Relaxed structures: Sn(100) on Hf-ended SrHfO3(101) (orthorhombic perovskite structure)

The metal film is strained to fit the substrate, and the learned potential PET-MAD placed it. DFT then relaxed the substrate's upper half and the film's two nearest planes, with the rest of the film rigid.

The strained film alone (32 Sn atoms), relaxed in r2SCAN+rVV10:
32
Lattice="0 -8.1393 0 8.1563 0 0 0 0 33.6857" pbc="T T F"
Sn 6.231 -6.906 18.22
Sn 2.184 -6.812 18.208
Sn 2.142 -2.824 18.202
Sn 6.258 -2.745 18.24
Sn 4.248 -4.801 19.201
Sn 0.166 -0.724 19.188
Sn 0.095 -4.828 19.287
Sn 4.172 -0.769 19.299
Sn 6.179 -6.853 21.241
Sn 2.121 -6.825 21.247
Sn 2.101 -2.785 21.22
Sn 6.196 -2.756 21.268
Sn 4.158 -4.795 22.229
Sn 0.085 -0.724 22.225
Sn 0.053 -4.817 22.346
Sn 4.122 -0.751 22.343
Sn 5.051 -8.106 25.234
Sn 2.502 -6.58 25.234
Sn 7.09 -6.071 25.234
Sn 4.541 -4.545 25.234
Sn 0.973 -4.036 25.234
Sn 6.58 -2.51 25.234
Sn 3.012 -2.001 25.234
Sn 0.463 -0.475 25.234
Sn 5.561 -7.597 28.168
Sn 1.992 -7.088 28.168
Sn 7.6 -5.562 28.168
Sn 4.031 -5.054 28.168
Sn 1.483 -3.528 28.168
Sn 6.071 -3.019 28.168
Sn 3.522 -1.493 28.168
Sn 8.11 -0.984 28.168

The substrate's slab alone (12 Hf, 36 O and 12 Sr atoms), relaxed in r2SCAN+rVV10:
60
Lattice="0 -8.1393 0 8.1563 0 0 0 0 33.6857" pbc="T T F"
O 6.045 -7.808 5.519
O 6.045 -4.402 5.519
O 2.281 -3.724 5.5
O 2.281 -0.348 5.5
Sr 0.369 -2.035 5.574
Sr 4.061 -2.036 5.59
Sr 4.154 -6.105 5.717
Sr 7.92 -6.105 5.688
O 1.788 -6.105 7.154
O 0.062 -3.698 7.348
O 0.062 -0.373 7.348
O 5.749 -2.035 7.35
Hf 2.1 -8.119 7.498
Hf 2.1 -4.091 7.498
Hf 6.171 -4.058 7.513
Hf 6.171 -0.013 7.513
O 4.136 -7.763 7.739
O 4.136 -4.447 7.738
O 6.572 -6.105 7.79
O 2.399 -2.035 7.832
Sr 0.141 -2.035 9.475
Sr 4.247 -2.035 9.549
O 1.866 -7.838 9.585
O 1.866 -4.372 9.585
O 6.409 -3.755 9.592
O 6.409 -0.316 9.592
Sr 4.013 -6.105 9.701
Sr 8.139 -6.105 9.743
O 5.948 -6.104 11.267
O 4.13 -3.784 11.391
O 1.767 -2.034 11.364
O 4.131 -0.284 11.391
Hf 2.083 -4.062 11.612
Hf 6.18 -4.064 11.606
Hf 2.083 -0.007 11.612
Hf 6.18 -0.004 11.605
O 0.053 -7.83 11.861
O 2.427 -6.104 11.9
O 0.053 -4.378 11.861
O 6.386 -2.034 12.009
O 5.927 -7.823 13.66
O 5.926 -4.379 13.66
O 2.293 -3.725 13.673
Sr 4.247 -2.034 13.677
O 2.293 -0.345 13.673
Sr 0.015 -6.103 13.837
Sr 0.102 -2.034 13.753
Sr 4.054 -6.103 13.876
O 2.031 -6.103 15.449
O 0.045 -4.027 15.395
O 6.15 -2.033 15.4
O 0.045 -0.04 15.395
Hf 6.146 -8.102 15.587
Hf 6.146 -4.102 15.588
Hf 2.103 -4.004 15.609
Hf 2.103 -0.063 15.608
O 4.123 -8.09 15.779
O 4.123 -4.115 15.78
O 6.285 -6.102 15.915
O 2.033 -2.034 16.037

The strained film alone (32 Sn atoms), relaxed in r2SCAN+rVV10:
32
Lattice="0 -8.1393 0 8.1563 0 0 0 0 33.6857" pbc="T T F"
Sn 3.235 -7.646 18.045
Sn 5.274 -5.611 18.045
Sn 7.314 -3.576 18.045
Sn 1.196 -1.542 18.045
Sn 7.128 -7.831 18.064
Sn 1.011 -5.796 18.064
Sn 3.05 -3.762 18.064
Sn 5.089 -1.727 18.064
Sn 3.911 -6.973 20.971
Sn 0.356 -6.45 20.984
Sn 5.95 -4.938 20.971
Sn 2.395 -4.415 20.984
Sn 7.989 -2.903 20.971
Sn 4.434 -2.38 20.984
Sn 1.871 -0.869 20.971
Sn 6.473 -0.345 20.984
Sn 6.97 -7.99 23.991
Sn 3.401 -7.481 23.991
Sn 0.852 -5.955 23.991
Sn 5.44 -5.446 23.991
Sn 2.891 -3.92 23.991
Sn 7.479 -3.411 23.991
Sn 4.93 -1.885 23.991
Sn 1.362 -1.377 23.991
Sn 3.911 -6.972 26.924
Sn 0.343 -6.464 26.924
Sn 5.95 -4.938 26.924
Sn 2.382 -4.429 26.924
Sn 7.989 -2.903 26.924
Sn 4.421 -2.394 26.924
Sn 1.872 -0.868 26.924
Sn 6.46 -0.359 26.924
